Relaxed crystal structures

LiLuO2 (P3m1), relaxed in HSE06:
{"group": "P3m1", "cell": {"a": 3.318, "c": 5.241}, "sites": [["Lu", "1a", 0, 0, 0], ["O", "1b", "1/3", "2/3", 0.1959], ["O", "1c", "2/3", "1/3", 0.7577], ["Li", "1b", "1/3", "2/3", 0.5489]]}

LiLuO2 (P2/m), relaxed in HSE06:
{"group": "P2/m", "cell": {"a": 5.855, "b": 3.26, "c": 5.279, "beta": 91.07}, "sites": [["Lu", "1a", 0, 0, 0], ["Lu", "1e", 0.5, 0.5, 0], ["O", "2m", 0.3393, 0, 0.2152], ["O", "2n", 0.8289, 0.5, 0.2203], ["Li", "2m", 0.274, 0, 0.5541]]}

LiLuO2 (P21/m), relaxed in HSE06:
{"group": "P2_1/m", "cell": {"a": 5.753, "b": 3.349, "c": 5.302, "beta": 90.83}, "sites": [["Lu", "2e", 0.7442, 0.25, -0.0417], ["O", "2e", 0.0533, 0.25, 0.2421], ["O", "2e", 0.3874, 0.25, 0.8203], ["Li", "2e", 0.1452, 0.25, 0.5885]]}

NaLiLu2O4 (R3m), relaxed in HSE06:
{"group": "R3m", "cell": {"a": 3.327, "c": 32.415}, "sites": [["Lu", "3a", 0, 0, 0], ["O", "3a", 0, 0, 0.6996], ["Li", "3a", 0, 0, 0.7552], ["O", "3a", 0, 0, 0.4586], ["Lu", "3a", 0, 0, 0.1628], ["O", "3a", 0, 0, 0.8633], ["Na", "3a", 0, 0, 0.5835], ["O", "3a", 0, 0, 0.2957]]}

Li4LuO2F3 (R3m), relaxed in HSE06:
{"group": "R3m", "cell": {"a": 3.244, "c": 37.305}, "sites": [["Lu", "3a", 0, 0, 0], ["O", "3a", 0, 0, 0.6937], ["Li", "3a", 0, 0, 0.7458], ["F", "3a", 0, 0, 0.4276], ["Li", "3a", 0, 0, 0.4765], ["F", "3a", 0, 0, 0.8245], ["Li", "3a", 0, 0, 0.8734], ["F", "3a", 0, 0, 0.5552], ["Li", "3a", 0, 0, 0.6044], ["O", "3a", 0, 0, 0.2969]]}

LiLu2AuO4 (R3m), relaxed in HSE06:
{"group": "R3m", "cell": {"a": 3.391, "c": 34.137}, "sites": [["Lu", "3a", 0, 0, 0], ["O", "3a", 0, 0, 0.3641], ["Li", "3a", 0, 0, 0.4168], ["O", "3a", 0, 0, 0.7855], ["Lu", "3a", 0, 0, 0.154], ["O", "3a", 0, 0, 0.5159], ["Au", "3a", 0, 0, 0.5759], ["O", "3a", 0, 0, 0.6348]]}

LiPbLuF6 (P-6), relaxed in HSE06:
{"group": "P-6", "cell": {"a": 6.11, "c": 3.607}, "sites": [["Li", "1a", 0, 0, 0], ["Lu", "1c", "1/3", "2/3", 0], ["Pb", "1f", "2/3", "1/3", 0.5], ["F", "3j", 0.3355, 0.295, 0], ["F", "3k", 0.5814, 0.6836, 0.5]]}

LiLuO2 (Pnnm), relaxed in HSE06:
{"group": "Pnnm", "cell": {"a": 5.191, "b": 5.429, "c": 3.266}, "sites": [["Li", "2a", 0, 0, 0], ["Lu", "2c", 0, 0.5, 0], ["O", "4g", 0.3072, 0.2126, 0]]}

LiLuO2 (R-3m), relaxed in HSE06:
{"group": "R-3m", "cell": {"a": 3.392, "c": 17.162}, "sites": [["Li", "3a", 0, 0, 0], ["Lu", "3b", 0, 0, 0.5], ["O", "6c", 0, 0, 0.1027]]}

LiLuO2 (P63mc), relaxed in HSE06:
{"group": "P6_3mc", "cell": {"a": 3.324, "c": 10.415}, "sites": [["Lu", "2b", "1/3", "2/3", 0], ["O", "2a", 0, 0, 0.0974], ["Li", "2a", 0, 0, 0.2745], ["O", "2b", "1/3", "2/3", 0.3776]]}
